Relaxed point defects in Ag2CuPSe4 (I-4)

Each is one defect in a periodic cell, named by the atoms that it adds and removes. Nearby atoms may have rearranged, and its site needn't be the most stable one. Unless it was free, the lattice is the bulk crystal's, which may come from another functional.

Cu in place of one Se atom (Ag12Cu7P6Se23, charge -1), loosely relaxed in r2SCAN:
48
Lattice="-8.9093 2.9698 -5.2873 -2.9698 8.9093 5.2873 2.9698 8.9093 -5.2873" pbc="T T T"
Ag -6.299 8.803 -8.101
Ag -5.785 14.796 -7.515
Se -4.268 10.408 -6.946
Se -7.634 7.163 -6.509
Se -7.426 12.978 -6.429
Cu -5.542 11.785 -5.506
Ag -3.662 13.748 -5.537
Ag -8.831 14.938 -5.295
Ag -8.938 9.099 -5.167
Cu -6.05 6.031 -5.134
Ag -2.891 9.13 -5.065
Se 1.176 7.658 -4.023
Se -4.736 7.572 -3.91
Se -7.005 10.36 -3.925
Cu -5.454 13.473 -3.858
Se -7.214 16.415 -3.858
Se -7.092 4.325 -3.826
Se -1.115 10.528 -3.732
Ag -3.696 11.594 -3.646
P -5.783 2.863 -2.707
Ag -2.941 5.983 -2.667
Ag -8.743 12.028 -2.653
P -5.906 8.933 -2.55
P 0.002 8.953 -2.591
P -5.978 15.034 -2.517
Se -1.375 13.65 -1.457
Se -1.411 1.716 -1.4
Se -4.41 4.134 -1.382
Se -10.366 10.171 -1.424
Se -4.454 10.221 -1.396
Se -1.449 7.778 -1.34
Se -7.404 13.847 -1.199
Se -4.563 16.219 -1.184
Se -7.112 7.673 -1.109
Ag -5.875 12.014 -0.102
Cu -2.885 14.879 -0.072
Cu -2.811 3.025 0.042
Cu -8.871 8.892 -0.036
Ag -11.743 11.906 -0.048
Cu -3.066 8.947 0.106
Se -4.158 7.11 1.188
Se -7.552 10.464 1.228
Se -1.746 10.533 1.342
Se -4.098 13.327 1.35
Se -1.579 4.507 1.473
P -2.901 5.936 2.629
Ag -5.834 8.715 2.555
P -2.977 11.878 2.659

Cu in place of one Se atom (Ag12Cu7P6Se23, charge -3), loosely relaxed in r2SCAN:
48
Lattice="-8.9093 2.9698 -5.2873 -2.9698 8.9093 5.2873 2.9698 8.9093 -5.2873" pbc="T T T"
Ag -6.495 8.807 -8.138
Ag -6.476 15.112 -7.256
Se -4.319 10.544 -7.071
Se -7.734 7.127 -6.541
Se -6.843 13.136 -5.682
Cu -6.05 5.973 -5.304
Cu -0.056 11.826 -5.268
Ag -8.725 14.91 -5.3
Ag -3.106 9.171 -5.179
Ag -8.887 9.163 -5.079
Cu -4.86 11.548 -5.063
Ag -2.82 13.504 -4.772
Se 1.072 7.635 -4.103
Se -4.777 7.484 -3.98
Se -6.836 10.318 -3.963
Cu -5.226 13.594 -4.002
Se -7.13 4.39 -3.895
Se -1.313 10.402 -3.795
Se -7.273 16.632 -3.822
Ag -8.658 12.074 -3.013
P -5.823 2.927 -2.847
Ag -2.885 6.048 -2.808
Ag -3.598 11.899 -2.79
P -0.005 14.816 -2.67
P -5.969 15.12 -2.728
Ag -3.004 17.721 -2.744
P -5.941 8.796 -2.557
P 0.068 9.062 -2.57
Se -4.372 4.15 -1.584
Se -10.408 10.204 -1.565
Se -1.447 1.668 -1.385
Se -1.394 7.678 -1.408
Se -1.363 13.63 -1.355
Se -7.396 13.878 -1.427
Se -7.21 7.548 -1.214
Se -4.527 9.977 -1.232
Se -4.653 16.257 -1.224
Ag -5.89 12.061 -0.359
Cu -8.895 8.928 -0.158
Cu -3.02 14.883 -0.137
Ag -11.765 11.825 0.009
Cu -2.945 8.73 0.09
Se -7.554 10.522 1.091
Se -4.285 7.075 1.236
Se -1.814 10.522 1.237
Se -1.71 4.511 1.342
Se -4.171 13.258 1.261
P -3.059 11.824 2.618

Cu in place of one Se atom (Ag12Cu7P6Se23, charge -2, atomic moments summing to 0.7 μB), loosely relaxed in r2SCAN:
48
Lattice="-8.9093 2.9698 -5.2873 -2.9698 8.9093 5.2873 2.9698 8.9093 -5.2873" pbc="T T T"
Ag -6.482 8.915 -8.062
Ag -6.394 15.256 -7.232
Se -4.175 10.41 -6.965
Se -7.653 7.096 -6.534
Se -6.962 13.138 -5.901
Cu -5.131 11.701 -5.318
Ag -8.766 14.981 -5.317
Cu -6.062 5.881 -5.207
Ag -8.851 9.129 -5.184
Ag -2.937 9.069 -5.042
Ag -3.072 13.731 -5.024
Se 1.046 7.648 -4.122
Cu -5.392 13.632 -4.053
Se -4.804 7.522 -3.989
Se -6.918 10.339 -3.936
Se -7.143 4.356 -3.761
Se -1.215 10.484 -3.762
Se -7.314 16.6 -3.788
Ag -3.614 11.83 -3.162
P -5.784 2.892 -2.777
Ag -2.961 6.058 -2.756
Ag -8.761 11.99 -2.813
P -5.937 8.854 -2.56
P 0.06 9.029 -2.556
P -6.036 15.107 -2.637
Se -4.317 4.098 -1.523
Se -10.41 10.149 -1.499
Se -1.393 13.589 -1.475
Se -1.362 1.617 -1.397
Se -1.418 7.71 -1.401
Se -4.474 10.083 -1.342
Se -7.401 13.81 -1.331
Se -4.599 16.187 -1.234
Se -7.113 7.559 -1.148
Ag -5.854 12.031 -0.244
Cu -8.902 8.824 -0.133
Cu -2.968 14.788 -0.133
Cu -2.869 2.873 -0.005
Cu -2.987 8.827 0.065
Ag -11.705 11.802 0.08
Se -7.591 10.498 1.098
Se -4.274 7.122 1.192
Se -1.694 4.553 1.323
Se -1.762 10.525 1.259
Se -4.146 13.277 1.328
Ag -5.969 8.812 2.533
P -2.986 5.935 2.579
P -3.003 11.824 2.627

Cu in place of one P atom (Ag12Cu7P5Se24, charge -4), loosely relaxed in r2SCAN:
48
Lattice="-8.9093 2.9698 -5.2873 -2.9698 8.9093 5.2873 2.9698 8.9093 -5.2873" pbc="T T T"
Ag -5.94 11.906 -10.478
P -3.025 11.808 -7.89
Ag -6.299 15.029 -7.425
Se -4.392 10.513 -6.683
Se -7.468 7.135 -6.598
Se -7.617 12.957 -6.397
Ag -8.841 8.996 -5.309
Cu -5.811 11.839 -5.309
Ag -3.146 14.872 -5.271
Cu -6.255 18.058 -5.294
Cu -6.079 5.757 -5.154
Ag -2.928 8.847 -5.173
Se -7.007 16.098 -4.265
Se -4.847 7.5 -3.976
Se -1.004 10.263 -3.97
Se -7.113 10.344 -3.891
Se -4.612 13.276 -3.932
Se 1.377 7.385 -3.777
Se -7.315 4.415 -3.629
Ag -3.098 11.474 -2.996
Ag -3.055 5.803 -2.844
Ag -8.646 17.416 -2.823
P 0.076 8.807 -2.625
P -5.971 8.901 -2.589
Ag -8.747 12.095 -2.55
Cu -5.834 14.832 -2.605
Ag -2.873 17.701 -2.509
Se -1.611 13.709 -1.674
Se -1.473 7.617 -1.478
Se -10.522 10.345 -1.537
Se -1.354 1.757 -1.416
Se -4.579 4.166 -1.334
Se -4.453 16.157 -1.251
Se -7.438 7.87 -1.214
Se -4.589 10.117 -1.246
Se -7.368 13.713 -1.173
Ag -0.091 12.219 -0.246
Cu -2.883 3.04 -0.078
Cu -2.851 8.97 -0.049
Cu -2.858 14.975 -0.023
Ag -6.02 11.966 0.091
Se -4.128 7.348 1.171
Se -1.699 4.575 1.319
Se -1.648 10.559 1.26
Se -4.052 13.287 1.258
Se -7.772 10.448 1.392
P -3.01 5.992 2.56
P -2.888 11.894 2.591

Cu in place of one P atom (Ag12Cu7P5Se24, charge -3, atomic moments summing to 0.8 μB), relaxed in r2SCAN:
48
Lattice="-8.9093 2.9698 -5.2873 -2.9698 8.9093 5.2873 2.9698 8.9093 -5.2873" pbc="T T T"
Ag -5.933 11.949 -10.49
Ag -5.737 8.621 -8.081
P -3.009 11.817 -7.893
Ag -6.27 15.023 -7.448
Se -4.378 10.536 -6.659
Se -7.456 7.097 -6.618
Se -7.6 12.945 -6.435
Ag -8.838 8.946 -5.356
Cu -5.798 11.845 -5.297
Ag -3.07 14.835 -5.327
Ag -2.894 8.866 -5.207
Cu -6.035 5.761 -5.146
Se -7.063 16.177 -4.229
Se -4.809 7.501 -3.999
Se -4.69 13.391 -3.989
Se -7.114 10.313 -3.924
Se -1.09 10.298 -3.909
Se 1.346 7.447 -3.813
Se -7.29 4.412 -3.644
Ag -3.034 5.799 -2.861
Ag -3.119 11.687 -2.878
P 0.04 8.826 -2.623
P -5.946 8.901 -2.63
Cu -5.911 14.886 -2.615
Ag -8.776 11.979 -2.55
Ag -2.841 17.706 -2.501
Se -1.532 13.703 -1.554
Se -1.472 7.617 -1.468
Se -10.551 10.288 -1.487
Se -1.374 1.78 -1.397
Se -4.543 4.152 -1.34
Se -7.377 7.835 -1.254
Se -4.588 10.141 -1.289
Se -4.441 16.149 -1.281
Se -7.394 13.652 -1.222
Ag -0.064 12.075 -0.176
Cu -2.895 8.969 -0.085
Cu -9.116 9.101 -0.057
Cu -2.907 3.007 -0.012
Cu -2.881 14.983 -0.002
Ag -6.05 11.939 0.09
Se -4.133 7.339 1.191
Se -4.059 13.266 1.232
Se -1.707 4.58 1.337
Se -1.684 10.503 1.291
Se -7.762 10.435 1.412
P -3.008 5.982 2.569
P -2.906 11.876 2.587

P in place of one Ag atom (Ag11Cu6P7Se24, charge +2), loosely relaxed in r2SCAN:
48
Lattice="-8.9093 2.9698 -5.2873 -2.9698 8.9093 5.2873 2.9698 8.9093 -5.2873" pbc="T T T"
Ag -5.972 11.985 -10.287
P -6.762 14.043 -8.871
Ag -5.946 8.796 -7.932
P -2.896 11.821 -7.788
Se -7.486 13.155 -6.835
Se -4.423 10.647 -6.656
Se -7.546 7.108 -6.594
Cu -5.926 5.956 -5.283
Ag -8.876 8.917 -5.262
Ag -3.013 8.878 -5.345
Cu -5.917 11.965 -5.341
Ag -8.821 14.87 -5.263
Cu 0.28 11.682 -4.999
Se 1.137 7.416 -3.957
Se -7.132 10.385 -3.978
Se -4.744 13.568 -4.047
Se -7.089 16.311 -3.982
Se -4.745 7.539 -3.927
Se -1.301 10.253 -3.899
Se -7.04 4.449 -3.732
P -0.121 8.786 -2.697
Ag -3.092 12.003 -2.687
P -5.965 14.866 -2.688
P -5.959 8.961 -2.647
Ag -8.965 11.867 -2.627
Ag -3.199 5.848 -2.537
P -0.058 14.924 -2.505
Se -1.369 1.668 -1.484
Se -7.419 7.763 -1.503
Se -4.511 10.166 -1.387
Se -7.348 13.654 -1.382
Se -4.549 16.051 -1.372
Se -1.449 7.664 -1.333
Se -1.425 13.616 -1.331
Se -10.565 10.223 -1.178
Se -4.491 4.027 -1.069
Ag -5.939 6.092 -0.15
Ag -5.876 11.939 -0.051
Cu -3.003 8.93 -0.014
Cu -8.815 9.027 -0.024
Cu -3.043 14.777 -0.031
Se -4.133 7.313 1.344
Se -1.743 10.507 1.266
Se -7.662 10.568 1.356
Se -4.22 13.308 1.429
Se -1.625 4.575 1.565
Ag -5.987 8.86 2.547
P -2.946 11.878 2.588

P in place of one Ag atom (Ag11Cu6P7Se24, charge +1, atomic moments summing to 0.7 μB), loosely relaxed in r2SCAN:
48
Lattice="-8.9093 2.9698 -5.2873 -2.9698 8.9093 5.2873 2.9698 8.9093 -5.2873" pbc="T T T"
Ag -5.905 12.021 -10.197
P -6.779 14.064 -8.795
Ag -5.955 8.852 -7.973
P -2.846 11.783 -7.841
Se -7.491 13.159 -6.825
Se -4.396 10.634 -6.685
Se -7.5 7.122 -6.63
Ag -3.025 8.864 -5.366
Cu -5.882 11.96 -5.37
Cu -5.939 5.93 -5.262
Ag -8.859 8.892 -5.286
Ag -8.829 14.865 -5.278
Cu 0.28 11.698 -4.929
Se -4.728 13.575 -4.068
Se 1.104 7.444 -3.973
Se -7.111 10.38 -4.001
Se -7.094 16.3 -3.983
Se -4.74 7.533 -3.931
Se -1.333 10.238 -3.891
Se -6.985 4.457 -3.648
P -0.165 8.771 -2.689
P -5.956 8.957 -2.658
Ag -3.089 12.011 -2.689
P -5.966 14.853 -2.694
Ag -3.001 17.81 -2.667
Ag -8.965 11.839 -2.642
Ag -3.219 5.846 -2.508
P -0.083 14.961 -2.534
Se -7.41 7.74 -1.53
Se -1.322 1.695 -1.405
Se -4.523 10.169 -1.389
Se -7.37 13.643 -1.4
Se -4.568 16.035 -1.371
Se -1.475 7.642 -1.308
Se -1.422 13.632 -1.336
Se -10.587 10.243 -1.183
Se -4.463 3.973 -1.085
Ag -5.89 6.049 -0.231
Cu -8.847 8.982 -0.086
Cu -3.017 8.941 0.001
Ag -5.881 11.953 -0.049
Cu -3.049 14.774 -0.037
Se -7.632 10.491 1.315
Se -1.751 10.515 1.27
Se -4.206 7.361 1.358
Se -4.219 13.317 1.441
Se -1.683 4.66 1.557
P -2.955 11.882 2.609

P in place of one Cu atom (Ag12Cu5P7Se24, charge +4), loosely relaxed in r2SCAN:
48
Lattice="-8.9093 2.9698 -5.2873 -2.9698 8.9093 5.2873 2.9698 8.9093 -5.2873" pbc="T T T"
Ag -6.085 8.964 -7.878
Se -7.559 7.152 -6.64
Se -7.344 13.103 -6.632
Se -4.464 10.628 -6.532
P -5.948 11.892 -5.313
Ag -8.837 14.861 -5.269
Cu -6.07 5.998 -5.233
Cu -6.046 17.825 -5.227
Ag -2.915 8.911 -5.044
Se 1.203 7.441 -4.09
Se -7.195 10.415 -3.95
Se -4.766 13.363 -4.047
Se -7.207 4.371 -3.94
Se -4.766 7.484 -3.882
Se -1.04 10.355 -3.942
Se -7.227 16.299 -3.831
P -0.056 8.715 -2.793
Ag -2.954 11.848 -2.761
P -5.893 3.09 -2.687
Ag -2.933 5.828 -2.736
Ag -8.806 6.077 -2.613
Ag -8.953 11.945 -2.583
Ag -2.916 17.75 -2.627
P -5.831 8.899 -2.533
P -6.138 14.943 -2.452
Se -1.485 7.703 -1.458
Se -1.384 1.739 -1.415
Se -10.475 10.094 -1.388
Se -1.377 13.565 -1.429
Se -4.51 4.179 -1.335
Se -7.332 7.84 -1.28
Se -4.504 10.199 -1.309
Se -4.569 16.05 -1.327
Se -7.408 13.653 -1.185
Cu -2.853 3.019 -0.062
Ag -5.935 5.929 -0.078
Ag -0.018 6.027 -0.101
Cu -2.954 14.744 -0.107
Cu -2.97 8.933 0.002
Ag -6.006 11.766 0.138
Se -1.671 4.546 1.309
Se -4.15 7.293 1.301
Se -1.723 10.477 1.301
Se -4.146 13.222 1.283
Se -7.815 10.428 1.469
P -2.947 5.905 2.586
P -2.958 11.839 2.594
Ag -2.949 8.89 5.189

P in place of one Cu atom (Ag12Cu5P7Se24, charge +2), loosely relaxed in r2SCAN:
48
Lattice="-8.9093 2.9698 -5.2873 -2.9698 8.9093 5.2873 2.9698 8.9093 -5.2873" pbc="T T T"
Ag -6.308 8.498 -8.278
Ag -5.967 14.686 -7.806
Se -4.438 10.37 -7.101
Se -7.604 7.059 -6.552
Se -7.386 12.922 -6.351
P -5.716 11.698 -5.263
Ag -3.014 14.869 -5.273
Cu -5.89 5.993 -5.244
Ag -2.927 9.25 -5.236
Ag -8.853 14.975 -5.055
Se -4.675 7.617 -4.017
Se 1.256 7.552 -4.04
Se -7.102 4.395 -3.925
Se -7.208 10.324 -3.948
Se -7.018 16.403 -3.943
Se -1.059 10.387 -3.758
Se -4.847 13.606 -3.848
P -5.931 2.919 -2.717
Ag -3.18 5.807 -2.684
P -0.032 8.727 -2.668
Ag -3.058 11.956 -2.726
P -5.866 8.897 -2.64
Ag -9.024 12.006 -2.604
P 0.029 14.818 -2.64
Ag -3 17.668 -2.624
P -5.97 15.039 -2.503
Se -1.492 1.729 -1.414
Se -1.497 7.615 -1.439
Se -7.333 7.738 -1.437
Se -4.53 10.159 -1.36
Se -1.379 13.589 -1.365
Se -10.478 10.126 -1.333
Se -7.358 13.716 -1.337
Se -4.654 4.088 -1.239
Se -4.577 16.134 -1.137
Cu -8.771 9.046 -0.074
Ag -11.808 12.001 -0.082
Cu -2.926 3.012 0.013
Ag -0.086 5.942 -0.048
Cu -2.974 8.896 -0.047
Ag -5.885 11.975 -0.038
Cu -2.892 14.8 0.001
Se -4.13 7.285 1.325
Se -7.583 10.529 1.32
Se -1.816 10.511 1.275
Se -1.69 4.486 1.424
Se -4.165 13.325 1.391
P -3.04 11.844 2.643

P in place of one Cu atom (Ag12Cu5P7Se24, charge +1, atomic moments summing to 0.7 μB), loosely relaxed in r2SCAN:
48
Lattice="-8.9093 2.9698 -5.2873 -2.9698 8.9093 5.2873 2.9698 8.9093 -5.2873" pbc="T T T"
Ag -6.402 8.611 -8.33
Ag -5.995 14.625 -7.755
Se -4.514 10.5 -7.173
Se -7.632 7.121 -6.582
Se -7.135 12.945 -6.07
Ag -3.143 9.124 -5.485
Cu -5.959 6.018 -5.281
Ag -3.038 14.874 -5.276
Ag -8.688 14.871 -4.981
P -5.498 11.921 -4.949
Se 1.142 7.589 -4.139
Se -1.254 10.282 -4.114
Se -7.124 4.401 -3.975
Se -4.731 7.605 -4.008
Se -7.132 10.397 -3.853
Se -7.008 16.474 -3.849
Se -4.621 13.575 -3.55
P -5.961 2.906 -2.764
P -0.135 8.84 -2.781
Ag -3.197 5.806 -2.695
Ag -9.072 11.953 -2.684
P -5.892 8.896 -2.609
Ag -2.795 11.692 -2.559
P 0.063 14.773 -2.637
Ag -3.016 17.684 -2.618
P -6.005 15.056 -2.475
Se -1.548 7.606 -1.541
Se -1.492 1.751 -1.43
Se -7.366 7.701 -1.433
Se -7.428 13.726 -1.371
Se -4.689 4.115 -1.295
Se -10.481 10.115 -1.322
Se -4.557 10.118 -1.282
Se -1.266 13.512 -1.314
Se -4.554 16.087 -1.133
Cu -8.763 9.044 -0.067
Ag -5.921 12.037 -0.084
Cu -2.957 3.05 -0.02
Ag -0.059 6.093 -0.025
Cu -2.944 8.836 -0.041
Cu -2.863 14.698 -0.032
Se -1.819 10.535 1.232
Se -7.554 10.55 1.287
Se -1.649 4.473 1.385
Se -4.131 7.245 1.363
Se -4.183 13.316 1.373
P -3.04 11.853 2.627
Ag -2.937 9.017 5.204
